Relaxed structures from a DFT study of H2Se adsorbed on bare NiAl(110)

They can include metastable forms and reference structures, such as a clean host or a free molecule. Learned potentials proposed many of the starting structures, and made any amorphous part.

A slab (Al32H2Ni32Se), relaxed in r2SCAN+rVV10 with the first 32 atoms held:
67
Lattice="11.4299 0 0 -5.7149 8.0822 0 0 0 23" pbc="T T F"
Al 1.429 0 5
Al 4.286 0 5
Al 7.144 0 5
Al 10.001 0 5
Ni 0 2.021 5
Ni 2.857 2.021 5
Ni 5.715 2.021 5
Ni 8.572 2.021 5
Al -1.429 4.041 5
Al 1.429 4.041 5
Al 4.286 4.041 5
Al 7.144 4.041 5
Ni -2.857 6.062 5
Ni 0 6.062 5
Ni 2.857 6.062 5
Ni 5.715 6.062 5
Ni 0 0 7.021
Ni 2.857 0 7.021
Ni 5.715 0 7.021
Ni 8.572 0 7.021
Al -1.429 2.021 7.021
Al 1.429 2.021 7.021
Al 4.286 2.021 7.021
Al 7.144 2.021 7.021
Ni -2.857 4.041 7.021
Ni 0 4.041 7.021
Ni 2.857 4.041 7.021
Ni 5.715 4.041 7.021
Al -4.286 6.062 7.021
Al -1.429 6.062 7.021
Al 1.429 6.062 7.021
Al 4.286 6.062 7.021
Al 1.46 0.005 9.005
Al 4.286 0 9.039
Ni 2.871 2.043 9.008
Ni 5.708 2.031 9.014
Al -1.435 4.025 9.014
Al 1.429 4.041 9.023
Al 7.144 4.041 9.023
Al 4.293 4.058 9.014
Ni -0.014 6.04 9.008
Ni -2.851 6.052 9.014
Al 1.397 8.077 9.005
Al 10.001 0 9.111
Ni -0.003 1.998 9.07
Ni 8.571 1.987 9.073
Ni 2.861 6.084 9.07
Ni 5.716 6.095 9.073
Ni -2.825 4.01 10.933
Ni -0.035 4.008 10.935
Ni 2.892 4.074 10.935
Ni 5.682 4.072 10.933
Ni 5.691 0.005 10.982
Ni 8.291 0.011 11.046
Ni -5.434 8.072 11.046
Ni -2.834 8.078 10.982
Al 4.293 2.041 11.132
Al 1.494 2.107 11.098
Al 7.081 2.106 11.109
Al -4.224 5.977 11.109
Al -1.436 6.042 11.132
Al 1.363 5.976 11.097
Al 9.991 1.994 11.171
Al 4.296 6.089 11.171
H 1.603 0.35 11.984
H 1.254 7.733 11.984
Se 10.001 0 12.738

A slab (Al32H2Ni32Se), relaxed in rev-vdW-DF2 with the first 32 atoms held:
67
Lattice="11.5225 0 0 -5.7612 8.1476 0 0 0 23.1863" pbc="T T F"
Al 1.441 0 5.04
Al 4.321 0 5.04
Al 7.202 0 5.04
Al 10.082 0 5.04
Ni 0 2.037 5.04
Ni 2.88 2.037 5.04
Ni 5.761 2.037 5.04
Ni 8.641 2.037 5.04
Al -1.441 4.074 5.04
Al 1.441 4.074 5.04
Al 4.321 4.074 5.04
Al 7.202 4.074 5.04
Ni -2.88 6.111 5.04
Ni 0 6.111 5.04
Ni 2.88 6.111 5.04
Ni 5.761 6.111 5.04
Ni 0 0 7.078
Ni 2.88 0 7.078
Ni 5.761 0 7.078
Ni 8.641 0 7.078
Al -1.441 2.037 7.078
Al 1.441 2.037 7.078
Al 4.321 2.037 7.078
Al 7.202 2.037 7.078
Ni -2.88 4.074 7.078
Ni 0 4.074 7.078
Ni 2.88 4.074 7.078
Ni 5.761 4.074 7.078
Al -4.321 6.111 7.078
Al -1.441 6.111 7.078
Al 1.441 6.111 7.078
Al 4.321 6.111 7.078
Al 1.443 0.004 9.111
Al 4.322 0.005 9.111
Al 7.195 0.002 9.108
Al 10.084 0.004 9.107
Ni -0.004 2.045 9.069
Ni 2.883 2.05 9.111
Ni 5.767 2.045 9.073
Ni 8.638 2.032 9.088
Al -1.448 4.074 9.112
Al 7.209 4.075 9.111
Ni -2.878 6.118 9.087
Ni -0.014 6.106 9.071
Ni 2.88 6.102 9.115
Ni 5.772 6.107 9.068
Al 1.459 4.077 9.155
Al 4.303 4.076 9.155
Ni 0.002 0.007 11.037
Ni 2.881 0.015 11.04
Ni 5.759 0.006 11.039
Ni 8.642 0.001 11.034
Ni -2.881 4.078 11.046
Ni -0.033 4.075 11.035
Ni 5.797 4.083 11.035
Al 1.41 2.022 11.188
Al 4.357 2.022 11.196
Al 10.075 2.035 11.243
Ni 2.882 4.114 11.236
Al -4.312 6.123 11.246
Al 1.398 6.147 11.182
Al 4.359 6.148 11.177
Al 7.202 2.036 11.251
Al -1.443 6.122 11.251
Se 2.87 4.052 13.68
H 3.989 4.92 14.167
H 1.864 5.053 14.161

A slab (Al32H2Ni32Se), relaxed in vdW-DF2 with the first 32 atoms held:
67
Lattice="11.7522 0 0 -5.8761 8.3101 0 0 0 23.6486" pbc="T T F"
Al 1.469 0 5.141
Al 4.407 0 5.141
Al 7.346 0 5.141
Al 10.283 0 5.141
Ni 0 2.078 5.141
Ni 2.938 2.078 5.141
Ni 5.876 2.078 5.141
Ni 8.814 2.078 5.141
Al -1.469 4.155 5.141
Al 1.469 4.155 5.141
Al 4.407 4.155 5.141
Al 7.346 4.155 5.141
Ni -2.938 6.233 5.141
Ni 0 6.233 5.141
Ni 2.938 6.233 5.141
Ni 5.876 6.233 5.141
Ni 0 0 7.219
Ni 2.938 0 7.219
Ni 5.876 0 7.219
Ni 8.814 0 7.219
Al -1.469 2.078 7.219
Al 1.469 2.078 7.219
Al 4.407 2.078 7.219
Al 7.346 2.078 7.219
Ni -2.938 4.155 7.219
Ni 0 4.155 7.219
Ni 2.938 4.155 7.219
Ni 5.876 4.155 7.219
Al -4.407 6.233 7.219
Al -1.469 6.233 7.219
Al 1.469 6.233 7.219
Al 4.407 6.233 7.219
Al 1.469 0.001 9.311
Al 4.407 0 9.311
Al 7.345 0 9.311
Al 10.283 0.001 9.311
Ni 0 2.078 9.252
Ni 2.938 2.078 9.252
Ni 5.876 2.078 9.252
Ni 8.814 2.078 9.253
Al -1.469 4.155 9.313
Al 1.468 4.155 9.311
Al 4.407 4.155 9.309
Al 7.347 4.155 9.31
Ni -2.938 6.233 9.253
Ni 0 6.233 9.253
Ni 2.938 6.233 9.253
Ni 5.876 6.233 9.252
Ni 0 0.001 11.278
Ni 2.938 0 11.278
Ni 5.876 -0.001 11.278
Ni 8.814 0.001 11.278
Ni 0.001 4.155 11.281
Ni 2.941 4.156 11.275
Ni 5.877 4.155 11.275
Ni 8.811 4.155 11.281
Al -1.469 2.079 11.476
Al 1.47 2.078 11.475
Al 4.407 2.075 11.477
Al 7.344 2.077 11.475
Al -4.408 6.234 11.474
Al -1.469 6.232 11.476
Al 1.469 6.233 11.476
Al 4.407 6.236 11.477
H 5.657 4.189 14.588
Se 4.231 4.152 14.995
H 4.605 4.169 16.439

A slab (Al32H2Ni32Se), relaxed in RPBE with the first 32 atoms held:
67
Lattice="11.6665 0 0 -5.8332 8.2494 0 0 0 23.4761" pbc="T T F"
Al 1.459 0 5.104
Al 4.375 0 5.104
Al 7.292 0 5.104
Al 10.208 0 5.104
Ni 0 2.063 5.104
Ni 2.916 2.063 5.104
Ni 5.833 2.063 5.104
Ni 8.749 2.063 5.104
Al -1.459 4.125 5.104
Al 1.459 4.125 5.104
Al 4.375 4.125 5.104
Al 7.292 4.125 5.104
Ni -2.916 6.188 5.104
Ni 0 6.188 5.104
Ni 2.916 6.188 5.104
Ni 5.833 6.188 5.104
Ni 0 0 7.166
Ni 2.916 0 7.166
Ni 5.833 0 7.166
Ni 8.749 0 7.166
Al -1.459 2.063 7.166
Al 1.459 2.063 7.166
Al 4.375 2.063 7.166
Al 7.292 2.063 7.166
Ni -2.916 4.125 7.166
Ni 0 4.125 7.166
Ni 2.916 4.125 7.166
Ni 5.833 4.125 7.166
Al -4.375 6.188 7.166
Al -1.459 6.188 7.166
Al 1.459 6.188 7.166
Al 4.375 6.188 7.166
Al 1.459 0.003 9.229
Al 4.378 0.004 9.229
Al 7.285 0.001 9.227
Al 10.211 0.003 9.226
Ni -0.001 2.072 9.181
Ni 2.918 2.07 9.214
Ni 5.836 2.071 9.184
Ni 8.747 2.056 9.196
Al -1.466 4.125 9.23
Al 7.299 4.125 9.229
Ni -2.914 6.194 9.195
Ni -0.01 6.181 9.181
Ni 2.916 6.18 9.223
Ni 5.841 6.181 9.179
Al 1.481 4.127 9.282
Al 4.353 4.126 9.282
Ni 0.002 0.007 11.189
Ni 2.917 0.017 11.188
Ni 5.831 0.007 11.19
Ni -2.917 4.129 11.196
Ni -0.037 4.126 11.185
Ni 5.872 4.134 11.185
Ni 2.916 8.247 11.182
Al 1.429 2.051 11.312
Al 4.409 2.051 11.319
Al 1.416 6.219 11.31
Al 4.413 6.22 11.307
Al 7.293 2.059 11.367
Al 10.2 2.06 11.36
Ni 2.918 4.161 11.42
Al -4.365 6.2 11.362
Al -1.462 6.2 11.367
Se 2.904 4.075 13.93
H 4.028 4.928 14.418
H 1.918 5.086 14.416

A slab (Al32H2Ni32Se), relaxed in rev-vdW-DF2 with the first 32 atoms held:
67
Lattice="11.5225 0 0 -5.7612 8.1476 0 0 0 23.1863" pbc="T T F"
Al 1.441 0 5.04
Al 4.321 0 5.04
Al 7.202 0 5.04
Al 10.082 0 5.04
Ni 0 2.037 5.04
Ni 2.88 2.037 5.04
Ni 5.761 2.037 5.04
Ni 8.641 2.037 5.04
Al -1.441 4.074 5.04
Al 1.441 4.074 5.04
Al 4.321 4.074 5.04
Al 7.202 4.074 5.04
Ni -2.88 6.111 5.04
Ni 0 6.111 5.04
Ni 2.88 6.111 5.04
Ni 5.761 6.111 5.04
Ni 0 0 7.078
Ni 2.88 0 7.078
Ni 5.761 0 7.078
Ni 8.641 0 7.078
Al -1.441 2.037 7.078
Al 1.441 2.037 7.078
Al 4.321 2.037 7.078
Al 7.202 2.037 7.078
Ni -2.88 4.074 7.078
Ni 0 4.074 7.078
Ni 2.88 4.074 7.078
Ni 5.761 4.074 7.078
Al -4.321 6.111 7.078
Al -1.441 6.111 7.078
Al 1.441 6.111 7.078
Al 4.321 6.111 7.078
Al 1.475 0.006 9.078
Al 4.321 0 9.113
Ni -0.004 2.012 9.146
Ni 5.755 2.048 9.086
Ni 8.641 1.999 9.148
Ni 2.894 2.062 9.08
Al -1.448 4.056 9.087
Al 1.44 4.074 9.096
Al 4.329 4.092 9.086
Al 7.202 4.074 9.097
Ni -2.874 6.1 9.086
Ni -0.014 6.087 9.08
Ni 2.885 6.136 9.146
Ni 5.762 6.149 9.148
Al 1.405 8.142 9.079
Al 10.082 0 9.19
Ni -2.847 4.042 11.025
Ni -0.037 4.04 11.028
Ni 2.918 4.108 11.028
Ni 5.727 4.106 11.025
Ni 5.73 0.006 11.077
Ni 8.347 0.012 11.135
Ni -5.467 8.136 11.135
Ni -2.849 8.142 11.077
Al 1.507 2.13 11.194
Al 4.328 2.059 11.233
Al 7.137 2.127 11.207
Al -4.256 6.021 11.207
Al 1.373 6.018 11.193
Al -1.448 6.09 11.233
Al 10.071 2.012 11.266
Al 4.332 6.136 11.266
H 1.625 0.363 12.084
H 1.255 7.785 12.084
Se 10.082 0 12.836

A slab (Al32H2Ni32Se), relaxed in vdW-DF2 with the first 32 atoms held:
67
Lattice="11.7522 0 0 -5.8761 8.3101 0 0 0 23.6486" pbc="T T F"
Al 1.469 0 5.141
Al 4.407 0 5.141
Al 7.346 0 5.141
Al 10.283 0 5.141
Ni 0 2.078 5.141
Ni 2.938 2.078 5.141
Ni 5.876 2.078 5.141
Ni 8.814 2.078 5.141
Al -1.469 4.155 5.141
Al 1.469 4.155 5.141
Al 4.407 4.155 5.141
Al 7.346 4.155 5.141
Ni -2.938 6.233 5.141
Ni 0 6.233 5.141
Ni 2.938 6.233 5.141
Ni 5.876 6.233 5.141
Ni 0 0 7.219
Ni 2.938 0 7.219
Ni 5.876 0 7.219
Ni 8.814 0 7.219
Al -1.469 2.078 7.219
Al 1.469 2.078 7.219
Al 4.407 2.078 7.219
Al 7.346 2.078 7.219
Ni -2.938 4.155 7.219
Ni 0 4.155 7.219
Ni 2.938 4.155 7.219
Ni 5.876 4.155 7.219
Al -4.407 6.233 7.219
Al -1.469 6.233 7.219
Al 1.469 6.233 7.219
Al 4.407 6.233 7.219
Al 1.516 0.01 9.265
Al 4.407 0 9.308
Ni -0.007 2.048 9.333
Ni 8.815 2.027 9.328
Ni 2.951 2.111 9.253
Ni 5.869 2.09 9.25
Al -1.482 4.135 9.269
Al 1.469 4.155 9.278
Al 4.42 4.176 9.269
Al 7.345 4.155 9.281
Ni -2.931 6.221 9.25
Ni -0.013 6.199 9.253
Ni 2.945 6.263 9.333
Ni 5.875 6.283 9.327
Al 1.422 8.301 9.265
Al 10.283 0 9.389
Ni 5.814 0.017 11.332
Ni -2.904 4.114 11.258
Ni -0.052 4.115 11.262
Ni 2.99 4.196 11.262
Ni 5.841 4.196 11.258
Ni -2.876 8.293 11.332
Ni 8.482 0.029 11.365
Al 1.541 2.2 11.411
Al 7.266 2.183 11.427
Al -4.328 6.128 11.427
Al 1.397 6.11 11.411
Ni -5.544 8.282 11.365
Al 10.26 2.046 11.507
Al 4.421 2.11 11.471
Al -1.483 6.201 11.471
Al 4.43 6.264 11.507
H 1.667 0.534 12.285
H 1.271 7.776 12.285
Se 10.283 0 13.128

A slab (Al32H2Ni32Se), relaxed in RPBE with the first 32 atoms held:
67
Lattice="11.6665 0 0 -5.8332 8.2494 0 0 0 23.4761" pbc="T T F"
Al 1.459 0 5.104
Al 4.375 0 5.104
Al 7.292 0 5.104
Al 10.208 0 5.104
Ni 0 2.063 5.104
Ni 2.916 2.063 5.104
Ni 5.833 2.063 5.104
Ni 8.749 2.063 5.104
Al -1.459 4.125 5.104
Al 1.459 4.125 5.104
Al 4.375 4.125 5.104
Al 7.292 4.125 5.104
Ni -2.916 6.188 5.104
Ni 0 6.188 5.104
Ni 2.916 6.188 5.104
Ni 5.833 6.188 5.104
Ni 0 0 7.166
Ni 2.916 0 7.166
Ni 5.833 0 7.166
Ni 8.749 0 7.166
Al -1.459 2.063 7.166
Al 1.459 2.063 7.166
Al 4.375 2.063 7.166
Al 7.292 2.063 7.166
Ni -2.916 4.125 7.166
Ni 0 4.125 7.166
Ni 2.916 4.125 7.166
Ni 5.833 4.125 7.166
Al -4.375 6.188 7.166
Al -1.459 6.188 7.166
Al 1.459 6.188 7.166
Al 4.375 6.188 7.166
Al 1.495 0.006 9.196
Al 4.375 0 9.232
Ni 2.931 2.088 9.187
Ni 5.826 2.074 9.191
Al -1.466 4.106 9.204
Al 1.458 4.125 9.214
Al 4.383 4.144 9.204
Al 7.292 4.125 9.215
Ni -2.909 6.176 9.191
Ni -0.014 6.162 9.187
Al 1.422 8.243 9.196
Al 10.208 0 9.305
Ni -0.005 2.036 9.259
Ni 8.75 2.022 9.261
Ni 2.921 6.214 9.26
Ni 5.833 6.228 9.261
Ni 5.802 0.008 11.229
Ni -2.88 4.087 11.174
Ni -0.041 4.086 11.177
Ni 2.957 4.164 11.177
Ni 5.797 4.163 11.174
Ni -2.886 8.242 11.229
Ni 8.443 0.011 11.292
Al 1.531 2.155 11.315
Al 7.221 2.152 11.328
Al -4.304 6.098 11.328
Al 1.386 6.095 11.315
Ni -5.526 8.239 11.292
Al 10.196 2.021 11.396
Al 4.382 2.087 11.351
Al -1.466 6.163 11.351
Al 4.387 6.229 11.396
H 1.644 0.402 12.229
H 1.273 7.848 12.229
Se 10.208 0 12.992
